Relaxed structures from a DFT study of interstitial H in amorphous Ga-Zn oxide (Ga:Zn = 5:1)

They can include metastable forms and reference structures, such as a clean host or a free molecule. Learned potentials proposed many of the starting structures, and made any amorphous part.

A periodic cell (Ga60HO102Zn12, charge +1), relaxed in r2SCAN:
175
Lattice="12.7802 0 0 0 12.7802 0 0 0 12.7802" pbc="T T T"
O 9.976 12.53 0.07
O 0.737 2.662 0.227
Ga 9.25 10.758 0.257
O 3.135 1.466 0.441
Ga 0.489 8.012 0.43
Ga 5.098 8.509 0.402
O 0.293 9.861 0.377
O 5.813 12.701 0.517
O 10.898 4.464 0.6
Zn 8.286 7.293 0.665
Ga 1.236 11.338 0.693
Ga 11.801 2.836 0.846
O 6.87 4.142 0.823
Ga 4.022 12.696 0.849
O 2.578 4.851 0.882
O 9.469 9.059 0.921
O 8.444 1.569 1.148
O 4.545 6.987 1.209
Ga 5.723 5.526 1.324
O 1.99 7.74 1.413
Zn 2.288 3.047 1.49
O 11.984 7.268 1.55
O 8.261 11.649 1.762
O 11.258 1.429 1.945
Ga 9.692 0.279 1.98
Ga 7.61 2.983 1.996
Ga 3.095 6.176 2.047
O 5.298 9.496 1.985
Ga 6.77 0.089 2.08
Ga 11.359 5.516 2.217
O 7.063 6.565 2.223
Ga 10.458 8.194 2.156
O 1.178 12.392 2.183
O 9.651 6.492 2.273
O 12.385 3.901 2.452
O 10.92 11.637 2.497
O 3.939 12.23 2.606
O 6.279 1.852 2.662
Ga 12.311 0.052 2.836
O 4.541 5.036 2.752
O 8.702 3.985 3.085
Ga 1.712 8.331 3.135
Ga 4.232 10.481 3.108
Zn 6.199 8.112 3.196
O 2.164 2.402 3.366
Ga 8.285 5.797 3.474
O 2.557 9.889 3.528
Zn 7.906 10.684 3.514
Zn 2.483 0.364 3.573
O 9.134 0.986 3.663
O 2.268 6.613 3.664
O 6.61 12.11 3.776
Zn 9.894 2.706 3.89
Ga 0.215 2.943 3.89
O 10.514 8.919 3.86
O 7.79 8.881 3.956
O 11.583 6.014 4.094
O 12.612 1.197 4.241
O 0.335 8.816 4.186
Ga 10.807 10.77 4.155
Ga 5.685 1.891 4.395
Ga 5.034 5.382 4.506
O 5.002 7.302 4.526
O 12.37 11.493 4.701
O 4.667 3.392 4.768
O 6.832 5.161 4.85
O 4.924 10.221 4.836
Ga 11.915 7.675 4.903
O 4.528 0.588 5.011
Ga 2.801 3.275 4.973
O 11.216 3.388 5.045
O 1.089 4.142 5.041
O 9.253 11.238 4.975
O 8.908 6.617 5.114
Zn 1.265 10.437 5.051
Ga 8.581 0.307 5.303
Ga 9.011 8.499 5.317
O 1.886 12.44 5.368
O 7.208 1.914 5.459
Ga 2.079 6.385 5.471
Ga 5.617 11.869 5.46
Ga 12.199 4.993 5.592
Ga 4.445 8.595 5.707
Ga 0.047 0.188 5.861
O 3.463 5.218 5.963
O 0.35 6.577 6.05
O 2.659 8.064 6.098
H 5.067 3.423 6.23
Ga 7.842 5.718 6.319
O 10.788 8.287 6.265
O 2.747 2.174 6.426
O 7.245 12.2 6.378
Ga 3.221 0.35 6.504
O 9.864 1.063 6.457
O 12.734 1.85 6.813
Ga 11.025 2.652 6.809
O 8.121 9.211 6.852
Ga 7.179 2.855 7.003
O 1.02 10.129 7.059
O 4.542 11.953 7.108
O 5.383 3.57 7.19
O 8.436 4.211 7.171
O 11.625 4.455 7.317
O 11.85 12.21 7.342
O 4.974 8.738 7.382
Ga 8.001 10.956 7.455
Ga 1.788 8.584 7.646
Ga 3.88 4.603 7.734
O 7.15 6.751 7.681
Ga 1.427 2.191 7.861
Ga 11.295 8.096 8.014
Ga 6.659 8.601 7.962
O 2.072 0.412 8.072
Ga 10.385 0.3 8.193
Ga 12.535 10.8 8.236
O 2.345 3.828 8.365
O 0.285 7.77 8.457
O 7.61 2.171 8.614
O 10.389 2.241 8.561
O 9.218 11.657 8.643
O 6.639 10.442 8.686
Ga 5.112 11.504 8.794
O 4.539 5.791 8.946
O 10.485 6.705 8.895
O 11.129 9.714 8.877
Ga 11.577 5.228 8.976
Zn 8.807 3.694 9.167
Ga 6.331 6.068 9.188
O 2.603 8.171 9.237
O 0.424 2.572 9.616
Ga 2.089 12.195 9.592
O 3.503 10.979 9.653
O 5.92 7.838 9.848
O 8.484 8.773 9.813
O 0.675 11.037 9.831
O 5.444 0.16 9.9
O 0.39 5.417 9.899
O 11.269 0.353 9.957
Ga 6.724 1.443 9.976
Ga 1.543 3.997 10.037
Ga 9.594 10.341 9.991
Ga 11.437 2.271 10.12
O 7.41 4.963 10.08
Ga 1.19 7.121 10.068
Ga 4.039 7.451 10.139
O 10.583 4.213 10.197
Zn 9.231 7.089 10.28
O 2.489 0.766 10.756
O 2.734 6.298 10.931
O 5.75 2.636 10.999
Ga 6.998 9.187 10.985
O 7.981 0.647 11.053
Zn 4.022 1.894 11.101
Zn 12.594 9.798 11.115
O 2.848 3.509 11.186
O 0.215 7.917 11.4
Ga 3.846 10.383 11.354
O 5.666 10.473 11.384
O 10.849 10.616 11.388
O 8.238 10.643 11.488
Ga 11.383 12.435 11.637
O 8.524 3.338 11.673
Ga 6.699 4.081 11.669
Zn 6.735 12.056 11.664
O 3.864 8.6 11.752
O 10.934 2.045 11.947
Ga 9.832 4.648 11.918
Ga 3.444 5.024 12.039
O 9.174 6.34 11.973
O 5.26 5.274 12.127
Ga 1.497 1.248 12.201
Ga 9.07 1.578 12.167
O 0.324 12.569 12.338
O 6.801 8.191 12.541
O 3.011 11.323 12.76

A periodic cell (Ga60HO102Zn12, charge +1), relaxed in HSE06:
175
Lattice="12.7802 0 0 0 12.7802 0 0 0 12.7802" pbc="T T T"
O 9.984 12.52 0.075
O 0.733 2.65 0.224
Ga 9.241 10.766 0.271
O 3.131 1.455 0.436
Ga 0.479 8.006 0.428
Ga 5.093 8.498 0.414
O 0.31 9.853 0.361
O 5.807 12.685 0.532
O 10.907 4.473 0.59
Zn 8.287 7.304 0.654
Ga 1.239 11.333 0.678
Ga 11.8 2.842 0.839
O 6.843 4.127 0.831
O 2.585 4.848 0.886
O 9.472 9.07 0.936
Ga 4.018 12.69 0.855
O 8.471 1.588 1.148
O 4.532 6.975 1.199
Ga 5.714 5.52 1.33
O 1.967 7.723 1.422
Zn 2.282 3.042 1.481
O 11.971 7.27 1.546
O 8.264 11.666 1.768
O 11.272 1.418 1.915
Ga 9.693 0.293 1.983
Ga 7.601 2.976 1.991
Ga 3.09 6.173 2.049
O 5.278 9.482 1.995
Ga 6.757 0.068 2.095
Ga 11.358 5.518 2.214
O 7.06 6.564 2.214
Ga 10.451 8.191 2.166
O 1.167 12.37 2.174
O 9.65 6.49 2.281
O 12.367 3.894 2.452
O 10.918 11.65 2.514
O 3.921 12.215 2.604
O 6.296 1.831 2.675
Ga 12.308 0.063 2.808
O 4.538 5.047 2.758
O 8.667 3.99 3.092
Ga 1.713 8.325 3.138
Ga 4.23 10.476 3.121
Zn 6.202 8.111 3.207
O 2.153 2.391 3.357
Ga 8.272 5.802 3.472
O 2.559 9.874 3.538
Zn 7.921 10.687 3.526
Zn 2.462 0.351 3.567
O 9.133 0.993 3.671
O 2.277 6.616 3.67
O 6.583 12.07 3.766
Zn 9.835 2.734 3.942
Ga 0.198 2.93 3.883
O 10.516 8.923 3.863
O 7.797 8.88 3.96
O 11.584 6.005 4.095
O 12.611 1.181 4.229
O 0.334 8.796 4.186
Ga 10.818 10.77 4.158
Ga 5.686 1.896 4.403
Ga 5.021 5.387 4.512
O 4.997 7.304 4.531
O 12.372 11.475 4.726
O 4.654 3.39 4.758
O 4.912 10.221 4.849
O 6.815 5.179 4.858
Ga 11.921 7.658 4.905
O 4.541 0.587 5.015
Ga 2.793 3.253 4.958
O 1.085 4.119 5.027
O 9.267 11.245 4.971
O 11.215 3.376 5.051
O 8.893 6.614 5.112
Zn 1.26 10.424 5.057
Ga 8.602 0.303 5.31
Ga 9.016 8.49 5.315
O 1.888 12.44 5.37
O 7.205 1.918 5.469
Ga 2.089 6.394 5.473
Ga 5.619 11.868 5.462
Ga 12.21 4.979 5.587
Ga 4.443 8.594 5.71
Ga 0.052 0.18 5.853
O 3.463 5.223 5.964
O 0.359 6.558 6.04
O 2.662 8.064 6.112
H 5.055 3.42 6.229
Ga 7.827 5.726 6.321
O 10.792 8.262 6.262
O 2.751 2.168 6.417
O 7.258 12.19 6.359
Ga 3.227 0.347 6.499
O 9.873 1.06 6.462
O 12.749 1.844 6.801
Ga 11.047 2.644 6.815
O 8.131 9.211 6.846
Ga 7.168 2.859 7.008
O 1.023 10.123 7.067
O 4.552 11.962 7.11
O 5.37 3.564 7.18
O 8.411 4.221 7.171
O 11.632 4.452 7.314
O 4.985 8.718 7.378
Ga 8.008 10.954 7.448
O 11.866 12.221 7.355
Ga 3.878 4.606 7.73
O 7.159 6.757 7.694
Ga 1.796 8.588 7.656
Ga 1.437 2.183 7.85
Ga 11.313 8.095 8.006
Ga 6.666 8.604 7.953
O 2.087 0.417 8.072
Ga 10.394 0.297 8.196
Ga 12.541 10.803 8.235
O 2.357 3.81 8.364
O 0.3 7.762 8.451
O 7.6 2.189 8.622
O 10.399 2.235 8.555
O 9.227 11.651 8.635
O 6.641 10.443 8.659
Ga 5.122 11.511 8.796
O 4.538 5.795 8.934
O 10.511 6.71 8.897
O 11.137 9.712 8.862
Ga 11.586 5.223 8.972
Zn 8.791 3.717 9.164
Ga 6.323 6.077 9.191
O 2.604 8.18 9.246
O 0.414 2.576 9.601
Ga 2.095 12.203 9.59
O 3.511 10.996 9.658
O 8.489 8.787 9.829
O 0.684 11.043 9.824
O 5.46 0.167 9.887
O 0.402 5.413 9.886
O 5.918 7.839 9.854
O 11.258 0.358 9.968
Ga 6.725 1.454 9.982
Ga 1.539 3.985 10.024
Ga 9.598 10.347 9.989
Ga 11.433 2.27 10.116
O 7.386 4.962 10.084
Ga 1.196 7.117 10.07
Ga 4.043 7.467 10.141
O 10.575 4.22 10.187
Zn 9.266 7.113 10.28
O 2.478 0.779 10.751
O 2.746 6.318 10.935
O 5.747 2.635 11.007
Ga 7 9.197 10.99
O 7.98 0.669 11.065
Zn 4.006 1.919 11.11
Zn 12.603 9.794 11.107
O 2.838 3.531 11.185
O 5.678 10.492 11.339
O 0.22 7.908 11.398
Ga 3.863 10.396 11.351
O 10.857 10.614 11.37
O 8.244 10.65 11.5
Ga 11.379 12.425 11.637
O 8.519 3.359 11.688
Ga 6.688 4.082 11.673
Zn 6.742 12.067 11.668
O 3.885 8.62 11.756
O 10.924 2.063 11.938
Ga 9.836 4.656 11.913
Ga 3.438 5.039 12.041
O 9.182 6.348 11.966
O 5.253 5.267 12.138
Ga 1.494 1.237 12.204
Ga 9.072 1.601 12.168
O 0.322 12.563 12.333
O 6.796 8.214 12.547
O 3.013 11.331 12.749

A periodic cell (Ga60HO102Zn12, charge +1), relaxed in r2SCAN:
175
Lattice="12.7802 0 0 0 12.7802 0 0 0 12.7802" pbc="T T T"
O 9.959 12.506 0.048
O 0.729 2.676 0.228
Ga 9.301 10.702 0.2
Ga 0.5 8.023 0.439
Ga 5.059 8.52 0.41
O 0.266 9.87 0.397
O 3.074 1.437 0.503
O 5.797 12.724 0.529
O 10.867 4.441 0.624
Zn 8.257 7.343 0.564
Ga 1.213 11.35 0.699
Ga 11.784 2.811 0.817
O 6.975 4.168 0.832
Ga 3.999 12.689 0.826
O 2.613 4.854 0.873
O 9.459 9.029 0.938
O 8.508 1.604 1.108
O 4.556 6.987 1.213
Ga 5.761 5.532 1.313
Zn 2.366 3.045 1.442
O 1.993 7.745 1.43
O 11.984 7.245 1.534
O 8.209 11.633 1.737
Ga 9.629 0.217 1.939
O 11.2 1.436 1.981
Ga 7.574 2.906 1.962
O 5.275 9.494 2.005
Ga 3.121 6.175 2.053
Ga 6.664 12.778 2.141
Ga 11.394 5.501 2.231
O 7.086 6.615 2.186
Ga 10.454 8.147 2.158
O 1.174 12.412 2.199
O 9.669 6.425 2.283
O 12.354 3.846 2.47
O 10.9 11.614 2.463
O 3.977 12.218 2.593
O 6.29 1.796 2.703
O 4.595 5.032 2.734
Ga 12.308 12.772 2.883
Ga 4.206 10.465 3.127
Zn 6.172 8.117 3.201
Ga 1.698 8.331 3.152
O 8.597 3.889 3.251
O 2.247 2.416 3.375
Ga 8.284 5.923 3.481
O 2.506 9.923 3.505
Zn 7.915 10.64 3.495
Zn 2.547 0.363 3.564
O 9.123 0.943 3.652
Zn 10.457 2.311 3.749
O 2.275 6.611 3.665
Ga 0.439 2.938 3.796
O 10.527 8.895 3.849
O 6.583 12.021 3.806
O 7.793 8.842 3.97
H 8.244 3.58 4.11
O 11.637 6.012 4.076
Ga 10.793 10.741 4.125
O 12.497 1.292 4.223
O 0.335 8.814 4.227
Ga 5.666 1.919 4.45
Ga 5.103 5.329 4.502
O 5.023 7.247 4.548
O 12.344 11.562 4.632
O 4.712 3.434 4.77
O 6.935 5.194 4.813
Ga 11.905 7.663 4.933
O 4.882 10.185 4.851
O 4.513 0.583 5
Ga 2.881 3.339 5.048
O 1.093 4.12 5.045
O 9.248 11.191 4.965
O 11.023 3.474 5.113
O 8.987 6.662 5.118
Zn 1.242 10.46 5.052
Ga 8.583 0.302 5.314
O 1.841 12.492 5.344
Ga 8.999 8.551 5.378
O 7.211 2 5.468
Ga 2.056 6.381 5.47
Ga 5.587 11.838 5.477
Ga 12.179 4.946 5.585
Ga 4.469 8.543 5.737
Ga 0.013 0.231 5.868
O 3.412 5.174 5.946
O 0.331 6.548 6.059
O 2.666 8.034 6.113
Ga 7.959 5.73 6.314
O 10.791 8.322 6.291
O 9.884 1.023 6.449
O 7.233 12.214 6.363
Ga 3.194 0.351 6.505
O 2.772 2.185 6.454
O 12.694 1.877 6.806
Ga 10.954 2.696 6.819
O 8.079 9.208 6.902
Ga 7.115 2.951 7.017
O 1.006 10.115 7.044
O 4.494 11.934 7.091
O 8.513 4.202 7.157
O 11.849 12.191 7.327
O 11.681 4.452 7.36
O 5.005 8.723 7.393
Ga 7.942 10.961 7.481
O 5.672 4.053 7.582
Ga 1.769 8.565 7.649
Ga 3.865 4.589 7.693
O 7.178 6.703 7.669
Ga 1.394 2.201 7.856
O 2.016 0.41 8.054
Ga 11.256 8.06 8.056
Ga 6.647 8.541 8.096
Ga 10.377 0.276 8.186
Ga 12.518 10.773 8.224
O 2.358 3.802 8.375
O 0.266 7.755 8.477
O 7.634 2.15 8.568
O 10.375 2.231 8.569
O 9.216 11.631 8.639
Ga 6.237 5.528 8.745
O 6.591 10.526 8.701
Ga 5.069 11.568 8.812
O 4.451 5.893 8.893
O 10.418 6.673 8.908
O 11.124 9.695 8.897
Ga 11.595 5.26 8.999
Zn 8.857 3.637 9.167
O 2.6 8.2 9.243
O 0.434 2.571 9.621
O 3.462 11.017 9.646
Ga 2.035 12.206 9.586
O 5.258 0.4 9.717
O 5.91 7.971 9.837
O 8.421 8.744 9.774
O 0.63 11.04 9.832
O 11.265 0.352 9.949
Ga 6.714 1.471 9.937
O 0.421 5.428 9.923
Ga 1.556 3.998 10.046
O 7.459 5.069 10.009
Ga 9.566 10.271 9.966
Ga 11.45 2.276 10.114
Zn 8.82 6.857 10.079
Ga 1.238 7.127 10.091
Ga 4.109 7.468 10.057
O 10.642 4.199 10.222
O 2.461 0.776 10.745
Zn 4.048 1.885 10.799
O 5.774 2.723 10.93
O 2.795 6.336 10.948
Ga 6.908 9.225 10.935
O 7.934 0.657 11.044
Zn 12.568 9.772 11.106
O 2.89 3.502 11.17
Ga 3.832 10.411 11.338
O 5.643 10.625 11.295
O 0.247 7.921 11.412
O 10.818 10.588 11.398
O 8.23 10.617 11.475
O 8.544 3.357 11.59
Ga 6.748 4.131 11.635
Ga 11.379 12.416 11.618
O 3.875 8.646 11.751
Zn 6.822 12.046 11.776
O 10.935 2.021 11.944
Ga 9.851 4.688 11.909
O 9.11 6.337 11.913
Ga 3.486 5.032 12.02
Ga 9.066 1.598 12.123
Ga 1.504 1.26 12.205
O 5.306 5.262 12.167
O 0.305 12.585 12.349
O 6.765 8.294 12.545
O 2.981 11.333 12.756

A periodic cell (Ga60HO102Zn12, charge +1), relaxed in HSE06:
175
Lattice="12.7802 0 0 0 12.7802 0 0 0 12.7802" pbc="T T T"
O 9.97 12.497 0.056
O 0.723 2.662 0.233
Ga 9.309 10.704 0.203
Ga 0.494 8.02 0.438
Ga 5.057 8.514 0.414
O 0.282 9.866 0.385
O 3.067 1.425 0.51
O 10.884 4.448 0.613
Zn 8.257 7.362 0.551
O 5.79 12.713 0.552
Ga 1.214 11.351 0.69
Ga 11.782 2.812 0.817
O 6.951 4.152 0.839
Ga 3.994 12.685 0.841
O 2.623 4.851 0.871
O 9.468 9.036 0.947
O 8.52 1.613 1.112
O 4.546 6.976 1.192
Ga 5.755 5.529 1.311
Zn 2.363 3.042 1.438
O 1.974 7.731 1.439
O 11.975 7.246 1.53
O 8.213 11.645 1.741
Ga 9.629 0.22 1.942
O 11.198 1.438 1.983
Ga 7.566 2.9 1.963
Ga 3.118 6.174 2.048
O 5.254 9.474 2.015
Ga 11.395 5.503 2.23
O 7.086 6.612 2.178
Ga 10.451 8.141 2.165
O 1.156 12.398 2.194
Ga 6.666 12.772 2.154
O 9.672 6.422 2.291
O 12.336 3.841 2.477
O 10.897 11.622 2.474
O 3.949 12.201 2.598
O 6.303 1.784 2.72
O 4.595 5.047 2.731
Ga 12.302 12.774 2.883
Ga 4.204 10.459 3.14
Zn 6.176 8.114 3.212
Ga 1.7 8.322 3.159
O 8.575 3.891 3.253
O 2.233 2.417 3.374
Ga 8.28 5.922 3.475
O 2.511 9.904 3.521
Zn 7.923 10.645 3.505
Zn 2.526 0.358 3.561
O 9.118 0.942 3.658
Zn 10.446 2.314 3.748
O 2.288 6.609 3.667
Ga 0.429 2.934 3.797
O 10.53 8.897 3.848
O 6.551 11.983 3.792
O 7.799 8.843 3.975
H 8.216 3.596 4.109
O 11.634 6.007 4.077
Ga 10.8 10.737 4.124
O 12.498 1.285 4.22
O 0.332 8.797 4.224
Ga 5.664 1.924 4.461
Ga 5.099 5.329 4.495
O 5.024 7.243 4.558
O 12.344 11.558 4.636
O 4.697 3.438 4.748
O 6.926 5.198 4.808
Ga 11.905 7.652 4.934
O 4.872 10.181 4.863
O 4.522 0.583 5.003
Ga 2.874 3.335 5.043
O 1.09 4.116 5.038
O 9.26 11.197 4.959
O 11.035 3.462 5.118
O 8.968 6.658 5.114
Zn 1.235 10.45 5.051
Ga 8.603 0.293 5.321
O 1.84 12.492 5.348
Ga 8.995 8.539 5.382
O 7.194 2.001 5.488
Ga 2.057 6.376 5.468
Ga 5.585 11.836 5.477
Ga 12.182 4.94 5.583
Ga 4.461 8.539 5.738
Ga 0.018 0.226 5.865
O 3.404 5.166 5.95
O 0.333 6.538 6.049
O 2.665 8.021 6.122
Ga 7.94 5.731 6.309
O 10.787 8.301 6.288
O 7.244 12.198 6.343
O 2.771 2.181 6.444
Ga 3.198 0.351 6.5
O 9.891 1.017 6.456
O 12.707 1.871 6.803
Ga 10.976 2.688 6.822
O 8.079 9.207 6.902
Ga 7.11 2.952 7.029
O 1.002 10.102 7.045
O 4.501 11.946 7.091
O 8.493 4.213 7.158
O 11.861 12.195 7.333
O 11.683 4.452 7.357
O 5.003 8.714 7.387
Ga 7.942 10.959 7.479
O 5.667 4.054 7.585
Ga 1.768 8.558 7.649
Ga 3.866 4.596 7.695
O 7.17 6.704 7.666
Ga 1.404 2.195 7.851
O 2.03 0.415 8.055
Ga 11.267 8.059 8.052
Ga 6.638 8.543 8.09
Ga 10.385 0.273 8.187
Ga 12.524 10.773 8.221
O 2.378 3.782 8.38
O 0.272 7.747 8.473
O 7.631 2.164 8.582
O 10.384 2.228 8.563
O 9.222 11.627 8.632
Ga 6.24 5.524 8.742
O 6.584 10.531 8.681
Ga 5.072 11.582 8.812
O 4.458 5.897 8.891
O 10.437 6.673 8.909
O 11.13 9.694 8.884
Ga 11.605 5.257 8.997
Zn 8.856 3.651 9.159
O 2.599 8.197 9.24
O 0.427 2.578 9.608
Ga 2.038 12.214 9.586
O 5.26 0.421 9.695
O 3.468 11.036 9.654
O 5.91 7.988 9.834
O 8.426 8.759 9.786
O 0.638 11.045 9.823
Ga 6.716 1.477 9.946
O 0.436 5.425 9.911
O 11.255 0.358 9.955
Ga 1.557 3.988 10.036
O 7.452 5.065 10.011
Ga 4.113 7.478 10.048
Ga 9.572 10.276 9.963
Ga 11.448 2.275 10.11
Zn 8.846 6.878 10.083
Ga 1.246 7.124 10.094
O 10.641 4.202 10.216
O 2.45 0.789 10.741
Zn 4.043 1.899 10.777
O 5.777 2.722 10.937
O 2.809 6.351 10.949
Ga 6.905 9.24 10.931
O 7.929 0.673 11.063
Zn 12.577 9.773 11.104
O 2.887 3.517 11.167
Ga 3.848 10.428 11.338
O 5.653 10.65 11.267
O 0.256 7.917 11.412
O 10.824 10.592 11.386
O 8.238 10.623 11.485
O 8.544 3.375 11.609
Ga 6.744 4.131 11.636
Ga 11.377 12.416 11.618
O 3.894 8.668 11.748
Zn 6.836 12.05 11.805
O 10.928 2.027 11.941
Ga 9.858 4.694 11.907
O 9.119 6.342 11.911
Ga 3.488 5.042 12.018
Ga 9.066 1.617 12.128
Ga 1.506 1.252 12.213
O 5.307 5.256 12.169
O 0.306 12.582 12.342
O 6.761 8.316 12.542
O 2.982 11.343 12.75

A periodic cell (Ga60HO102Zn12, charge +1), relaxed in r2SCAN:
175
Lattice="12.7802 0 0 0 12.7802 0 0 0 12.7802" pbc="T T T"
O 9.937 12.538 0.03
O 0.711 2.703 0.156
Ga 9.284 10.747 0.167
Ga 0.609 7.994 0.396
Ga 5.083 8.532 0.45
O 0.304 9.838 0.397
O 5.797 0.007 0.527
O 3.044 1.456 0.533
Zn 8.297 7.333 0.534
O 10.908 4.439 0.557
Ga 1.216 11.345 0.688
Ga 11.78 2.796 0.8
O 6.906 4.152 0.823
Ga 3.998 12.72 0.844
O 2.647 4.828 0.944
O 9.487 9.065 0.881
O 8.491 1.639 1.148
O 4.617 7.015 1.314
Ga 5.773 5.532 1.36
O 2.071 7.733 1.424
Zn 2.226 3.039 1.518
O 12.104 7.213 1.51
O 8.235 11.674 1.706
Ga 9.674 0.274 1.929
O 11.253 1.394 1.914
Ga 7.583 2.991 2.014
Ga 10.563 8.154 1.996
O 5.322 9.495 2.039
Ga 6.707 0.055 2.118
Ga 3.178 6.149 2.11
O 9.755 6.454 2.106
Ga 11.458 5.475 2.156
O 7.142 6.564 2.232
O 1.15 12.362 2.2
O 12.402 3.848 2.424
O 10.905 11.607 2.449
O 3.927 12.203 2.589
Ga 12.285 0.027 2.829
O 6.335 1.822 2.768
O 4.665 5.071 2.832
Ga 1.713 8.317 3.13
Ga 4.227 10.467 3.133
O 8.591 3.99 3.215
Zn 6.164 8.034 3.228
Ga 8.494 5.868 3.326
Zn 7.886 10.586 3.314
O 2.067 2.344 3.395
O 2.54 9.881 3.533
Zn 2.468 0.326 3.563
O 9.101 0.904 3.69
O 2.294 6.609 3.685
O 10.568 8.792 3.725
O 6.552 11.949 3.727
Ga 0.161 2.876 3.883
O 7.771 8.86 3.928
Zn 9.772 2.663 3.991
Ga 10.926 10.594 4.016
O 11.504 5.95 4.066
O 0.336 8.768 4.201
O 12.486 1.151 4.266
Ga 5.497 1.91 4.399
O 4.502 3.366 4.698
Ga 5.022 5.263 4.667
O 5.117 7.197 4.67
O 12.377 11.433 4.668
Ga 11.851 7.633 4.845
O 4.883 10.161 4.869
O 9.348 10.955 4.891
O 4.473 0.503 4.957
Ga 2.706 3.247 5.025
O 1.006 4.087 5.041
O 8.742 6.651 5.017
O 11.145 3.357 5.062
Zn 1.278 10.4 5.069
Ga 8.929 8.598 5.345
Ga 8.926 12.732 5.253
Ga 5.612 11.805 5.416
O 1.858 12.422 5.375
O 6.612 4.788 5.489
Ga 2.04 6.395 5.483
Ga 12.159 4.962 5.586
O 6.857 1.958 5.731
Ga 4.487 8.529 5.782
Ga 0.023 0.138 5.86
O 3.366 5.175 5.986
O 0.291 6.562 5.999
H 6.958 1.106 6.22
O 2.677 8.018 6.155
O 10.697 8.244 6.217
O 7.343 12.225 6.263
O 9.934 0.942 6.422
Ga 7.882 5.809 6.378
Ga 3.204 0.319 6.507
O 2.756 2.146 6.479
O 12.735 1.806 6.818
Ga 11.046 2.629 6.819
O 8.016 9.239 6.886
Ga 6.934 3.337 6.984
O 1.012 10.084 7.064
O 4.605 12.01 7.096
O 8.549 4.31 7.215
O 11.663 4.421 7.33
O 11.859 12.143 7.338
O 4.973 8.837 7.437
Ga 7.908 10.977 7.513
Ga 1.769 8.548 7.684
Ga 3.758 4.672 7.768
O 7.134 6.763 7.77
Ga 1.412 2.153 7.887
O 5.5 4.073 7.916
Ga 11.229 8.04 7.994
O 2.052 0.367 8.082
Ga 10.407 0.24 8.198
Ga 6.604 8.585 8.152
Ga 12.528 10.736 8.245
O 2.267 3.82 8.382
O 0.237 7.695 8.432
O 10.368 2.185 8.526
O 7.533 2.273 8.459
O 9.216 11.624 8.633
O 6.59 10.567 8.746
Ga 5.063 11.598 8.831
Ga 6.108 5.66 8.883
O 4.315 6.051 8.913
O 10.38 6.661 8.851
O 11.104 9.662 8.863
Ga 11.553 5.252 8.967
Zn 8.842 3.636 9.095
O 2.518 8.254 9.327
O 0.409 2.529 9.634
Ga 2.037 12.186 9.622
O 3.483 11.014 9.672
O 5.322 0.37 9.814
O 8.388 8.746 9.77
O 11.28 0.338 9.936
Ga 6.712 1.568 9.876
O 0.357 5.404 9.936
O 5.849 8.009 9.893
O 0.636 11.013 9.851
Zn 8.771 6.837 10.033
Ga 9.559 10.257 9.962
Ga 11.415 2.264 10.099
Ga 1.494 3.972 10.072
O 7.387 5.154 10.072
Ga 1.173 7.103 10.092
O 10.588 4.174 10.163
Ga 4.025 7.526 10.158
O 2.477 0.777 10.755
Zn 4.05 1.901 10.854
O 5.759 2.745 10.948
O 7.93 0.727 10.995
O 2.709 6.365 11.037
Ga 6.913 9.235 10.979
Zn 12.554 9.777 11.142
O 2.87 3.521 11.16
O 0.193 7.91 11.406
Ga 3.841 10.424 11.376
O 5.646 10.608 11.402
O 10.813 10.611 11.382
O 8.216 10.655 11.442
O 8.514 3.399 11.61
Ga 6.707 4.169 11.647
Ga 11.365 12.449 11.622
Zn 6.764 12.131 11.683
O 3.853 8.66 11.823
O 10.899 2.017 11.918
Ga 9.849 4.699 11.875
O 9.175 6.374 11.872
Ga 9.022 1.641 12.135
Ga 3.442 5.029 12.055
Ga 1.505 1.261 12.207
O 5.257 5.305 12.188
O 0.303 12.582 12.34
O 6.787 8.281 12.576
O 2.979 11.362 12.756
